Relaxed structures from a DFT study of the reaction Fe* + SiCl4(g) → [1 Si in Fe's place, with 1 Cl adsorbed]* + FeCl3(g) at a top Fe atom (originally bonded to 5 O) on bare α-Fe2O3(01-12)

They can include metastable forms and reference structures, such as a clean host or a free molecule. Learned potentials proposed many of the starting structures, and made any amorphous part.

A slab (ClFe59O90Si, net moment 5 μB), relaxed in r2SCAN+rVV10 with the first 50 atoms held:
151
Lattice="11.3597 0 0 0.7456 11.8824 0 0 0 30" pbc="T T F"
O 6.756 0.322 6.004
O 8.846 2.264 6
O 2.361 2.699 6.004
O 4.451 4.641 6
O 9.326 5.075 6.004
O 11.416 7.017 6
O 4.932 7.452 6.004
O 7.021 9.393 6
O 11.896 9.828 6.004
O 2.627 11.77 6
Fe 8.543 0.451 6.428
Fe 1.007 1.45 6.427
Fe 4.148 2.827 6.428
Fe 7.972 3.827 6.427
Fe 11.113 5.204 6.428
Fe 3.577 6.203 6.427
Fe 6.718 7.58 6.428
Fe 10.542 8.58 6.427
Fe 2.323 9.957 6.428
Fe 6.147 10.956 6.427
O 10.634 0.677 7.007
O 4.448 0.952 7.003
O 6.24 3.054 7.007
O 11.413 3.328 7.003
O 1.845 5.43 7.007
O 7.018 5.705 7.003
O 8.81 7.807 7.007
O 2.623 8.081 7.003
O 4.415 10.183 7.007
O 9.588 10.458 7.003
Fe 2.974 0.043 7.816
Fe 6.285 1.32 7.816
Fe 9.939 2.419 7.816
Fe 1.891 3.697 7.816
Fe 5.544 4.796 7.816
Fe 8.855 6.073 7.816
Fe 1.149 7.172 7.816
Fe 4.461 8.45 7.816
Fe 8.114 9.549 7.816
Fe 11.426 10.826 7.816
O 8.187 1.076 8.26
O 1.725 1.498 8.261
O 3.792 3.453 8.26
O 8.69 3.874 8.261
O 10.757 5.829 8.26
O 4.295 6.251 8.261
O 6.363 8.206 8.26
O 11.26 8.627 8.261
O 1.968 10.582 8.26
O 6.865 11.004 8.261
O 5.6 1.526 9.606
O 10.473 1.957 9.611
O 1.211 3.894 9.613
O 6.072 4.334 9.613
O 8.172 6.262 9.603
O 1.683 6.705 9.614
O 3.782 8.641 9.609
O 8.658 9.084 9.602
O 10.754 11.026 9.605
O 4.247 11.463 9.609
Fe 8.854 0.641 9.979
Fe 0.995 1.826 9.985
Fe 4.443 3.023 9.991
Fe 7.955 4.198 9.985
Fe 11.419 5.388 9.989
Fe 3.567 6.563 9.988
Fe 7.023 7.749 9.981
Fe 10.553 8.93 9.989
Fe 2.632 10.135 9.983
Fe 6.127 11.324 9.982
O 8.106 2.436 10.746
O 6.276 9.561 10.741
O 8.043 11.684 10.733
O 1.137 0.057 10.756
O 2.898 2.176 10.758
O 9.869 4.54 10.756
O 3.702 4.809 10.764
O 5.474 6.917 10.757
O 10.671 7.176 10.754
O 1.087 9.288 10.76
Fe 8.217 9.903 11.446
Fe 3.035 0.416 11.516
Fe 6.543 1.607 11.496
Fe 10.013 2.785 11.523
Fe 2.139 3.983 11.548
Fe 5.623 5.156 11.537
Fe 9.124 6.327 11.539
Fe 1.234 7.508 11.532
Fe 4.729 8.716 11.518
Fe 11.689 11.097 11.509
O 4.918 0.283 11.885
O 9.789 0.702 11.898
O 0.535 2.641 11.907
O 5.393 3.091 11.911
O 7.501 5.019 11.91
O 0.987 5.47 11.931
O 3.115 7.395 11.907
O 7.972 7.837 11.873
O 10.085 9.776 11.876
O 3.572 10.211 11.896
O 7.208 1.188 13.214
O 11.842 7.851 13.241
O 5.414 8.288 13.234
O 7.479 10.287 13.19
O 2.321 0.727 13.257
O 9.293 3.077 13.258
O 2.835 3.532 13.253
O 4.907 5.493 13.267
O 9.716 5.903 13.275
O 0.97 10.669 13.261
Fe 9.088 0.897 13.673
Fe 1.057 2.175 13.702
Fe 4.739 3.298 13.716
Fe 8.095 4.588 13.714
Fe 11.539 5.681 13.728
Fe 3.639 6.935 13.709
Fe 7.304 7.946 13.66
Fe 10.658 9.318 13.667
Fe 2.892 10.402 13.679
Fe 6.177 11.713 13.669
O 10.939 1.227 14.515
O 6.584 3.652 14.512
O 0.362 3.915 14.498
O 2.16 6.042 14.526
O 2.945 8.679 14.493
O 9.031 8.663 14.457
O 4.719 10.791 14.483
O 9.707 11 14.473
O 4.813 1.539 14.559
O 7.358 6.291 14.55
Si 8.155 10.235 14.754
Fe 3.037 0.783 15.09
Fe 6.863 1.747 15.059
Fe 10.009 3.099 15.098
Fe 2.449 4.176 15.065
Fe 5.62 5.53 15.114
Fe 1.206 7.877 15.091
Fe 5.08 8.933 15.054
Fe 12.04 11.275 15.12
O 7.405 11.642 15.333
O 6.919 9.189 15.37
O 8.633 1.858 15.503
O 2.159 2.347 15.496
O 4.247 4.294 15.501
O 9.144 4.646 15.524
Fe 9.314 6.522 15.545
O 11.188 6.66 15.461
O 4.789 7.134 15.507
O 11.69 9.475 15.474
O 2.448 11.407 15.533
Cl 8.668 7.224 17.502

A slab (ClFe59O90Si, net moment 5 μB), relaxed in r2SCAN+rVV10 with the first 50 atoms held:
151
Lattice="11.3597 0 0 0.7456 11.8824 0 0 0 30" pbc="T T F"
O 6.756 0.322 6.004
O 8.846 2.264 6
O 2.361 2.699 6.004
O 4.451 4.641 6
O 9.326 5.075 6.004
O 11.416 7.017 6
O 4.932 7.452 6.004
O 7.021 9.393 6
O 11.896 9.828 6.004
O 2.627 11.77 6
Fe 8.543 0.451 6.428
Fe 1.007 1.45 6.427
Fe 4.148 2.827 6.428
Fe 7.972 3.827 6.427
Fe 11.113 5.204 6.428
Fe 3.577 6.203 6.427
Fe 6.718 7.58 6.428
Fe 10.542 8.58 6.427
Fe 2.323 9.957 6.428
Fe 6.147 10.956 6.427
O 10.634 0.677 7.007
O 4.448 0.952 7.003
O 6.24 3.054 7.007
O 11.413 3.328 7.003
O 1.845 5.43 7.007
O 7.018 5.705 7.003
O 8.81 7.807 7.007
O 2.623 8.081 7.003
O 4.415 10.183 7.007
O 9.588 10.458 7.003
Fe 2.974 0.043 7.816
Fe 6.285 1.32 7.816
Fe 9.939 2.419 7.816
Fe 1.891 3.697 7.816
Fe 5.544 4.796 7.816
Fe 8.855 6.073 7.816
Fe 1.149 7.172 7.816
Fe 4.461 8.45 7.816
Fe 8.114 9.549 7.816
Fe 11.426 10.826 7.816
O 8.187 1.076 8.26
O 1.725 1.498 8.261
O 3.792 3.453 8.26
O 8.69 3.874 8.261
O 10.757 5.829 8.26
O 4.295 6.251 8.261
O 6.363 8.206 8.26
O 11.26 8.627 8.261
O 1.968 10.582 8.26
O 6.865 11.004 8.261
O 5.603 1.522 9.605
O 10.472 1.961 9.611
O 1.212 3.889 9.611
O 6.074 4.334 9.613
O 8.174 6.264 9.606
O 1.683 6.702 9.611
O 3.781 8.645 9.611
O 8.656 9.084 9.603
O 10.748 11.028 9.602
O 4.247 11.459 9.608
Fe 8.857 0.645 9.982
Fe 0.994 1.821 9.987
Fe 4.448 3.014 9.989
Fe 7.956 4.194 9.985
Fe 11.429 5.383 9.984
Fe 3.564 6.562 9.989
Fe 7.011 7.751 9.984
Fe 10.552 8.938 9.987
Fe 2.626 10.142 9.987
Fe 6.126 11.323 9.983
O 1.132 0.058 10.75
O 8.103 2.439 10.748
O 1.083 9.288 10.746
O 6.274 9.559 10.746
O 8.046 11.68 10.738
O 2.901 2.166 10.761
O 9.871 4.548 10.762
O 3.704 4.803 10.761
O 5.469 6.917 10.756
O 10.678 7.177 10.752
Fe 8.229 9.904 11.442
Fe 3.034 0.396 11.528
Fe 6.551 1.597 11.508
Fe 10.016 2.783 11.535
Fe 2.153 3.955 11.546
Fe 5.617 5.157 11.53
Fe 9.131 6.329 11.515
Fe 1.225 7.528 11.529
Fe 4.702 8.743 11.515
Fe 11.682 11.106 11.515
O 4.925 0.276 11.883
O 9.781 0.717 11.898
O 0.538 2.64 11.914
O 5.399 3.086 11.91
O 7.501 5.021 11.911
O 1.002 5.457 11.914
O 3.106 7.395 11.902
O 7.975 7.826 11.869
O 10.085 9.778 11.88
O 3.552 10.226 11.914
O 7.227 1.166 13.216
O 5.385 8.287 13.231
O 7.472 10.226 13.204
O 0.935 10.658 13.246
O 2.313 0.724 13.257
O 9.297 3.111 13.258
O 2.846 3.533 13.253
O 4.902 5.498 13.26
O 9.774 5.949 13.261
O 0.499 7.856 13.252
Fe 7.265 7.977 13.624
Fe 9.125 0.866 13.707
Fe 1.037 2.139 13.718
Fe 4.737 3.284 13.71
Fe 8.039 4.538 13.7
Fe 11.676 5.66 13.706
Fe 3.635 6.951 13.698
Fe 10.723 9.402 13.689
Fe 2.762 10.439 13.71
Fe 6.17 11.689 13.665
O 10.93 1.227 14.508
O 4.818 1.528 14.549
O 6.565 3.638 14.508
O 0.366 3.918 14.508
O 2.162 6.033 14.52
O 7.36 6.309 14.522
O 9.065 8.61 14.487
O 2.946 8.682 14.499
O 4.727 10.779 14.476
O 9.677 10.974 14.48
Si 8.147 10.21 14.771
Fe 6.859 1.713 15.048
Fe 3.05 0.758 15.094
Fe 9.998 3.129 15.111
Fe 2.461 4.143 15.076
Fe 5.604 5.542 15.095
Fe 9.402 6.544 15.09
Fe 1.215 7.909 15.097
Fe 5.057 8.953 15.051
O 7.39 11.62 15.333
O 6.928 9.155 15.396
O 8.619 1.893 15.481
O 2.161 2.328 15.487
O 4.252 4.295 15.506
O 9.14 4.714 15.504
O 11.183 6.694 15.502
O 4.793 7.144 15.513
O 11.718 9.496 15.476
O 2.484 11.382 15.508
Fe 11.989 11.374 15.579
Cl 10.6 0.163 17.55

A slab (ClFe59O90Si, net moment 5 μB), relaxed in r2SCAN+rVV10 with the first 50 atoms held:
151
Lattice="11.3597 0 0 0.7456 11.8824 0 0 0 30" pbc="T T F"
O 6.756 0.322 6.004
O 8.846 2.264 6
O 2.361 2.699 6.004
O 4.451 4.641 6
O 9.326 5.075 6.004
O 11.416 7.017 6
O 4.932 7.452 6.004
O 7.021 9.393 6
O 11.896 9.828 6.004
O 2.627 11.77 6
Fe 8.543 0.451 6.428
Fe 1.007 1.45 6.427
Fe 4.148 2.827 6.428
Fe 7.972 3.827 6.427
Fe 11.113 5.204 6.428
Fe 3.577 6.203 6.427
Fe 6.718 7.58 6.428
Fe 10.542 8.58 6.427
Fe 2.323 9.957 6.428
Fe 6.147 10.956 6.427
O 10.634 0.677 7.007
O 4.448 0.952 7.003
O 6.24 3.054 7.007
O 11.413 3.328 7.003
O 1.845 5.43 7.007
O 7.018 5.705 7.003
O 8.81 7.807 7.007
O 2.623 8.081 7.003
O 4.415 10.183 7.007
O 9.588 10.458 7.003
Fe 2.974 0.043 7.816
Fe 6.285 1.32 7.816
Fe 9.939 2.419 7.816
Fe 1.891 3.697 7.816
Fe 5.544 4.796 7.816
Fe 8.855 6.073 7.816
Fe 1.149 7.172 7.816
Fe 4.461 8.45 7.816
Fe 8.114 9.549 7.816
Fe 11.426 10.826 7.816
O 8.187 1.076 8.26
O 1.725 1.498 8.261
O 3.792 3.453 8.26
O 8.69 3.874 8.261
O 10.757 5.829 8.26
O 4.295 6.251 8.261
O 6.363 8.206 8.26
O 11.26 8.627 8.261
O 1.968 10.582 8.26
O 6.865 11.004 8.261
O 5.598 1.523 9.605
O 10.472 1.956 9.609
O 1.211 3.892 9.609
O 6.077 4.336 9.615
O 8.174 6.261 9.605
O 1.683 6.707 9.613
O 3.781 8.643 9.609
O 8.658 9.085 9.601
O 10.753 11.027 9.606
O 4.243 11.46 9.608
Fe 8.855 0.646 9.983
Fe 0.99 1.827 9.985
Fe 4.448 3.024 9.989
Fe 7.959 4.189 9.988
Fe 11.425 5.385 9.987
Fe 3.566 6.555 9.991
Fe 7.02 7.748 9.979
Fe 10.554 8.932 9.988
Fe 2.627 10.139 9.984
Fe 6.12 11.326 9.98
O 8.098 2.431 10.74
O 6.276 9.56 10.742
O 8.042 11.683 10.736
O 1.134 0.058 10.755
O 2.903 2.174 10.758
O 9.873 4.541 10.76
O 3.705 4.804 10.761
O 5.474 6.916 10.758
O 10.672 7.175 10.754
O 1.082 9.294 10.76
Fe 8.22 9.909 11.436
Fe 3.025 0.418 11.524
Fe 6.542 1.602 11.5
Fe 10.018 2.78 11.539
Fe 5.64 5.154 11.541
Fe 9.118 6.315 11.523
Fe 1.228 7.52 11.532
Fe 4.718 8.72 11.506
Fe 11.683 11.113 11.514
Fe 2.152 3.962 11.55
O 4.913 0.276 11.88
O 9.786 0.708 11.906
O 0.546 2.639 11.904
O 5.395 3.091 11.91
O 7.518 5.014 11.926
O 1 5.463 11.918
O 3.109 7.393 11.91
O 7.977 7.831 11.864
O 10.081 9.778 11.874
O 3.563 10.211 11.897
O 7.19 1.173 13.221
O 11.852 7.873 13.244
O 5.394 8.298 13.233
O 7.472 10.242 13.202
O 2.304 0.728 13.256
O 9.29 3.043 13.253
O 2.84 3.548 13.258
O 4.904 5.504 13.257
O 9.772 5.932 13.259
O 0.96 10.67 13.273
Fe 7.273 7.976 13.622
Fe 9.1 0.983 13.706
Fe 1.01 2.179 13.727
Fe 4.726 3.294 13.711
Fe 8.124 4.447 13.718
Fe 11.658 5.636 13.717
Fe 3.637 6.944 13.71
Fe 10.663 9.354 13.662
Fe 2.884 10.4 13.683
Fe 6.178 11.709 13.658
O 10.933 1.21 14.533
O 4.802 1.533 14.547
O 6.563 3.643 14.51
O 0.364 3.915 14.491
O 2.151 6.045 14.529
O 7.36 6.319 14.523
O 9.053 8.618 14.472
O 2.942 8.677 14.503
O 4.726 10.781 14.477
O 9.689 10.997 14.476
Si 8.154 10.24 14.763
Fe 3.035 0.774 15.076
Fe 6.836 1.732 15.07
Fe 2.452 4.155 15.096
Fe 5.632 5.533 15.082
Fe 9.369 6.512 15.096
Fe 1.194 7.903 15.089
Fe 5.089 8.939 15.066
Fe 12.044 11.291 15.148
O 7.386 11.635 15.337
O 6.944 9.177 15.406
O 8.602 1.887 15.487
O 2.173 2.335 15.478
Fe 10.091 3.107 15.511
O 4.254 4.306 15.5
O 9.099 4.708 15.479
O 11.16 6.693 15.482
O 4.803 7.137 15.506
O 11.686 9.49 15.497
O 2.46 11.392 15.531
Cl 10.972 2.922 17.505

A slab (ClFe59O90Si, net moment 5 μB), relaxed in r2SCAN+rVV10 with the first 50 atoms held:
151
Lattice="11.3597 0 0 0.7456 11.8824 0 0 0 30" pbc="T T F"
O 6.756 0.322 6.004
O 8.846 2.264 6
O 2.361 2.699 6.004
O 4.451 4.641 6
O 9.326 5.075 6.004
O 11.416 7.017 6
O 4.932 7.452 6.004
O 7.021 9.393 6
O 11.896 9.828 6.004
O 2.627 11.77 6
Fe 8.543 0.451 6.428
Fe 1.007 1.45 6.427
Fe 4.148 2.827 6.428
Fe 7.972 3.827 6.427
Fe 11.113 5.204 6.428
Fe 3.577 6.203 6.427
Fe 6.718 7.58 6.428
Fe 10.542 8.58 6.427
Fe 2.323 9.957 6.428
Fe 6.147 10.956 6.427
O 10.634 0.677 7.007
O 4.448 0.952 7.003
O 6.24 3.054 7.007
O 11.413 3.328 7.003
O 1.845 5.43 7.007
O 7.018 5.705 7.003
O 8.81 7.807 7.007
O 2.623 8.081 7.003
O 4.415 10.183 7.007
O 9.588 10.458 7.003
Fe 2.974 0.043 7.816
Fe 6.285 1.32 7.816
Fe 9.939 2.419 7.816
Fe 1.891 3.697 7.816
Fe 5.544 4.796 7.816
Fe 8.855 6.073 7.816
Fe 1.149 7.172 7.816
Fe 4.461 8.45 7.816
Fe 8.114 9.549 7.816
Fe 11.426 10.826 7.816
O 8.187 1.076 8.26
O 1.725 1.498 8.261
O 3.792 3.453 8.26
O 8.69 3.874 8.261
O 10.757 5.829 8.26
O 4.295 6.251 8.261
O 6.363 8.206 8.26
O 11.26 8.627 8.261
O 1.968 10.582 8.26
O 6.865 11.004 8.261
O 5.605 1.528 9.598
O 10.465 1.948 9.615
O 1.206 3.889 9.608
O 6.078 4.337 9.607
O 8.181 6.269 9.608
O 1.686 6.711 9.613
O 3.781 8.641 9.604
O 8.655 9.091 9.61
O 10.748 11.017 9.608
O 4.24 11.459 9.602
Fe 8.856 0.626 9.98
Fe 0.988 1.817 9.981
Fe 4.447 3.019 9.984
Fe 7.96 4.2 9.982
Fe 11.423 5.391 9.987
Fe 3.571 6.58 9.99
Fe 7.022 7.761 9.988
Fe 10.549 8.936 9.991
Fe 2.637 10.126 9.985
Fe 6.117 11.317 9.979
O 8.109 2.435 10.745
O 9.874 4.538 10.75
O 8.038 11.681 10.743
O 1.12 0.053 10.756
O 2.891 2.173 10.751
O 3.708 4.811 10.755
O 5.478 6.923 10.757
O 10.677 7.181 10.761
O 1.081 9.293 10.764
O 6.278 9.566 10.757
Fe 2.998 0.407 11.517
Fe 6.55 1.607 11.48
Fe 10.016 2.779 11.516
Fe 2.154 3.96 11.524
Fe 5.618 5.168 11.52
Fe 9.125 6.345 11.527
Fe 1.255 7.526 11.536
Fe 8.21 9.904 11.475
Fe 11.688 11.078 11.546
Fe 4.744 8.719 11.573
O 4.895 0.299 11.838
O 9.773 0.683 11.921
O 0.528 2.631 11.911
O 5.395 3.092 11.889
O 7.504 5.015 11.891
O 1.018 5.458 11.896
O 3.135 7.408 11.919
O 7.961 7.841 11.881
O 10.073 9.779 11.907
O 3.563 10.217 11.892
O 7.187 1.18 13.218
O 2.815 3.535 13.249
O 9.801 5.808 13.228
O 0.518 7.829 13.247
O 7.45 10.321 13.238
O 2.314 0.735 13.258
O 9.277 3.047 13.254
O 4.908 5.483 13.257
O 5.419 8.305 13.284
O 0.981 10.66 13.27
Fe 6.083 11.773 13.615
Fe 9.067 0.893 13.688
Fe 1.043 2.152 13.709
Fe 4.703 3.327 13.667
Fe 8.055 4.539 13.668
Fe 11.707 5.635 13.691
Fe 3.722 7.008 13.741
Fe 7.267 7.998 13.692
Fe 10.589 9.246 13.706
Fe 2.919 10.365 13.705
O 9.185 8.231 14.321
O 10.911 1.199 14.525
O 4.757 1.584 14.495
O 6.565 3.655 14.491
O 0.365 3.893 14.499
O 2.206 6.037 14.512
O 7.363 6.271 14.505
O 2.935 8.668 14.525
O 4.731 10.787 14.451
O 9.588 10.913 14.576
Si 8 10.466 14.824
Fe 6.822 1.813 15.043
Fe 3.029 0.771 15.111
Fe 9.991 3.113 15.093
Fe 2.471 4.162 15.089
Fe 5.634 5.522 15.097
Fe 9.446 6.48 15.056
Fe 1.225 7.875 15.089
Fe 12.049 11.245 15.113
Fe 5.102 9.031 15.437
O 7.135 9.19 15.422
O 7.247 11.786 15.401
O 8.605 1.866 15.489
O 2.152 2.339 15.507
O 4.261 4.295 15.506
O 9.132 4.672 15.51
O 11.234 6.617 15.492
O 4.868 7.141 15.494
O 11.661 9.454 15.469
O 2.448 11.397 15.513
Cl 4.572 9.722 17.442

A slab (ClFe59O90Si, net moment 5 μB), relaxed in r2SCAN+rVV10 with the first 50 atoms held:
151
Lattice="11.3597 0 0 0.7456 11.8824 0 0 0 30" pbc="T T F"
O 6.756 0.322 6.004
O 8.846 2.264 6
O 2.361 2.699 6.004
O 4.451 4.641 6
O 9.326 5.075 6.004
O 11.416 7.017 6
O 4.932 7.452 6.004
O 7.021 9.393 6
O 11.896 9.828 6.004
O 2.627 11.77 6
Fe 8.543 0.451 6.428
Fe 1.007 1.45 6.427
Fe 4.148 2.827 6.428
Fe 7.972 3.827 6.427
Fe 11.113 5.204 6.428
Fe 3.577 6.203 6.427
Fe 6.718 7.58 6.428
Fe 10.542 8.58 6.427
Fe 2.323 9.957 6.428
Fe 6.147 10.956 6.427
O 10.634 0.677 7.007
O 4.448 0.952 7.003
O 6.24 3.054 7.007
O 11.413 3.328 7.003
O 1.845 5.43 7.007
O 7.018 5.705 7.003
O 8.81 7.807 7.007
O 2.623 8.081 7.003
O 4.415 10.183 7.007
O 9.588 10.458 7.003
Fe 2.974 0.043 7.816
Fe 6.285 1.32 7.816
Fe 9.939 2.419 7.816
Fe 1.891 3.697 7.816
Fe 5.544 4.796 7.816
Fe 8.855 6.073 7.816
Fe 1.149 7.172 7.816
Fe 4.461 8.45 7.816
Fe 8.114 9.549 7.816
Fe 11.426 10.826 7.816
O 8.187 1.076 8.26
O 1.725 1.498 8.261
O 3.792 3.453 8.26
O 8.69 3.874 8.261
O 10.757 5.829 8.26
O 4.295 6.251 8.261
O 6.363 8.206 8.26
O 11.26 8.627 8.261
O 1.968 10.582 8.26
O 6.865 11.004 8.261
O 5.611 1.507 9.612
O 10.47 1.953 9.611
O 1.208 3.89 9.608
O 6.082 4.334 9.607
O 8.176 6.284 9.596
O 1.681 6.715 9.606
O 3.779 8.641 9.605
O 8.638 9.099 9.616
O 10.742 11.014 9.608
O 4.258 11.458 9.603
Fe 8.869 0.626 9.988
Fe 0.988 1.792 9.989
Fe 4.451 3.012 9.978
Fe 7.976 4.174 9.99
Fe 11.427 5.401 9.981
Fe 3.551 6.581 9.988
Fe 7.018 7.791 9.981
Fe 10.523 8.964 9.991
Fe 2.64 10.132 9.981
Fe 6.132 11.296 9.981
O 1.137 0.031 10.736
O 2.91 2.168 10.736
O 9.879 4.541 10.747
O 3.7 4.801 10.743
O 10.673 7.199 10.736
O 8.102 2.422 10.768
O 5.477 6.94 10.781
O 1.084 9.307 10.763
O 6.259 9.55 10.762
O 8.043 11.673 10.769
Fe 3.051 0.419 11.492
Fe 6.563 1.565 11.501
Fe 10.056 2.772 11.536
Fe 2.114 3.962 11.499
Fe 5.634 5.171 11.469
Fe 9.116 6.365 11.456
Fe 1.224 7.564 11.553
Fe 4.738 8.697 11.61
Fe 8.185 9.929 11.565
Fe 11.695 11.066 11.57
O 7.508 5.041 11.849
O 4.933 0.258 11.901
O 9.809 0.711 11.894
O 0.568 2.622 11.915
O 5.415 3.054 11.872
O 0.999 5.484 11.884
O 3.125 7.397 11.904
O 7.958 7.844 11.875
O 10.056 9.786 11.932
O 3.624 10.215 11.903
O 2.35 0.67 13.212
O 9.268 3.099 13.227
O 2.8 3.498 13.229
O 4.871 5.391 13.23
O 9.73 5.926 13.213
O 11.779 7.898 13.228
O 1.081 10.717 13.248
O 7.177 1.024 13.313
O 7.339 10.139 13.285
O 5.363 8.276 13.403
Fe 4.71 3.444 13.574
Fe 8.122 4.672 13.623
Fe 11.604 5.721 13.645
Fe 7.294 8.119 13.631
Fe 2.942 10.582 13.635
Fe 6.278 11.62 13.608
Fe 9.145 0.88 13.702
Fe 1.229 2.05 13.721
Fe 3.744 6.837 13.658
Fe 10.387 9.348 13.827
O 6.604 3.804 14.384
O 0.364 3.972 14.435
O 2.173 6.072 14.446
O 11.01 1.309 14.537
O 7.318 6.382 14.516
O 9.01 8.332 14.529
O 2.901 8.698 14.453
O 10.074 11.105 14.454
O 5.071 1.616 14.646
O 4.811 10.842 14.671
Fe 6.913 2.062 14.929
Fe 10.05 3.14 15.034
Fe 2.307 4.265 14.993
Fe 1.184 7.934 15.001
Fe 9.381 6.541 15.129
Fe 11.982 11.264 15.077
Fe 4.615 8.696 15.337
O 9.157 4.701 15.44
Fe 5.813 5.431 15.43
O 11.202 6.659 15.449
O 8.622 1.896 15.479
O 4.197 4.038 15.525
O 4.671 6.897 15.531
O 11.665 9.455 15.501
O 2.085 2.453 15.552
O 2.485 11.297 15.619
Fe 3.831 2.134 16.026
Si 4.021 11.144 16.173
O 3.836 0.55 16.944
O 4.326 9.717 16.859
Cl 6.567 4.952 17.439

A slab (ClFe59O90Si, net moment 5 μB), relaxed in r2SCAN+rVV10 with the first 50 atoms held:
151
Lattice="11.3597 0 0 0.7456 11.8824 0 0 0 30" pbc="T T F"
O 6.756 0.322 6.004
O 8.846 2.264 6
O 2.361 2.699 6.004
O 4.451 4.641 6
O 9.326 5.075 6.004
O 11.416 7.017 6
O 4.932 7.452 6.004
O 7.021 9.393 6
O 11.896 9.828 6.004
O 2.627 11.77 6
Fe 8.543 0.451 6.428
Fe 1.007 1.45 6.427
Fe 4.148 2.827 6.428
Fe 7.972 3.827 6.427
Fe 11.113 5.204 6.428
Fe 3.577 6.203 6.427
Fe 6.718 7.58 6.428
Fe 10.542 8.58 6.427
Fe 2.323 9.957 6.428
Fe 6.147 10.956 6.427
O 10.634 0.677 7.007
O 4.448 0.952 7.003
O 6.24 3.054 7.007
O 11.413 3.328 7.003
O 1.845 5.43 7.007
O 7.018 5.705 7.003
O 8.81 7.807 7.007
O 2.623 8.081 7.003
O 4.415 10.183 7.007
O 9.588 10.458 7.003
Fe 2.974 0.043 7.816
Fe 6.285 1.32 7.816
Fe 9.939 2.419 7.816
Fe 1.891 3.697 7.816
Fe 5.544 4.796 7.816
Fe 8.855 6.073 7.816
Fe 1.149 7.172 7.816
Fe 4.461 8.45 7.816
Fe 8.114 9.549 7.816
Fe 11.426 10.826 7.816
O 8.187 1.076 8.26
O 1.725 1.498 8.261
O 3.792 3.453 8.26
O 8.69 3.874 8.261
O 10.757 5.829 8.26
O 4.295 6.251 8.261
O 6.363 8.206 8.26
O 11.26 8.627 8.261
O 1.968 10.582 8.26
O 6.865 11.004 8.261
O 5.61 1.505 9.613
O 10.472 1.957 9.611
O 1.21 3.892 9.61
O 6.081 4.336 9.611
O 8.177 6.284 9.606
O 1.679 6.712 9.603
O 3.78 8.64 9.603
O 8.638 9.093 9.612
O 10.743 11.018 9.6
O 4.258 11.459 9.604
Fe 8.866 0.624 9.987
Fe 0.992 1.796 9.988
Fe 4.454 3.009 9.975
Fe 7.98 4.177 9.993
Fe 11.41 5.396 9.986
Fe 3.55 6.582 9.984
Fe 7.02 7.792 9.986
Fe 10.519 8.965 9.987
Fe 2.646 10.133 9.98
Fe 6.132 11.299 9.981
O 1.139 0.034 10.731
O 2.912 2.169 10.74
O 9.871 4.538 10.749
O 10.668 7.198 10.743
O 6.257 9.554 10.748
O 8.098 2.421 10.77
O 3.712 4.803 10.758
O 5.475 6.936 10.773
O 1.088 9.307 10.752
O 8.04 11.666 10.766
Fe 3.043 0.413 11.506
Fe 6.569 1.545 11.503
Fe 10.059 2.771 11.532
Fe 2.119 3.96 11.497
Fe 5.628 5.18 11.47
Fe 9.091 6.402 11.482
Fe 1.218 7.563 11.528
Fe 4.753 8.703 11.6
Fe 8.181 9.906 11.57
Fe 11.702 11.071 11.556
O 4.923 0.26 11.918
O 9.81 0.712 11.885
O 0.569 2.626 11.92
O 5.423 3.048 11.872
O 7.496 5.042 11.862
O 1.006 5.477 11.877
O 3.115 7.401 11.885
O 7.94 7.87 11.907
O 10.069 9.792 11.899
O 3.623 10.214 11.906
O 2.336 0.668 13.211
O 9.267 3.084 13.232
O 2.814 3.496 13.236
O 9.751 5.878 13.207
O 11.824 7.884 13.225
O 1.072 10.699 13.242
O 7.177 1.023 13.309
O 4.866 5.404 13.263
O 7.323 10.174 13.252
O 5.347 8.242 13.374
Fe 4.704 3.362 13.559
Fe 8.143 4.655 13.616
Fe 11.631 5.721 13.636
Fe 6.231 11.6 13.637
Fe 9.148 0.875 13.689
Fe 1.222 2.049 13.725
Fe 3.697 6.987 13.663
Fe 2.941 10.538 13.655
Fe 7.27 8.201 13.76
Fe 10.459 9.349 13.77
O 6.608 3.793 14.41
O 0.373 3.978 14.441
O 2.191 6.079 14.447
O 9.135 8.267 14.395
O 10.065 11.094 14.431
O 10.988 1.325 14.527
O 7.322 6.359 14.504
O 2.945 8.705 14.475
O 5.055 1.607 14.636
O 4.743 10.848 14.726
Fe 6.921 2.031 14.916
Fe 10.054 3.143 15.038
Fe 2.334 4.281 14.992
Fe 1.205 7.936 15.022
Fe 5.686 5.491 15.05
Fe 9.418 6.538 15.1
Fe 11.948 11.264 15.067
O 8.614 1.901 15.501
O 9.146 4.701 15.468
O 11.227 6.648 15.456
O 11.682 9.453 15.503
O 2.086 2.478 15.554
O 4.238 4.046 15.584
O 4.648 6.882 15.592
Fe 4.734 8.721 15.553
O 2.41 11.39 15.603
Fe 3.821 2.127 16.021
Cl 6.946 9.047 16.106
Si 3.911 11.17 16.204
O 4.042 9.751 16.944
O 3.78 0.565 16.965
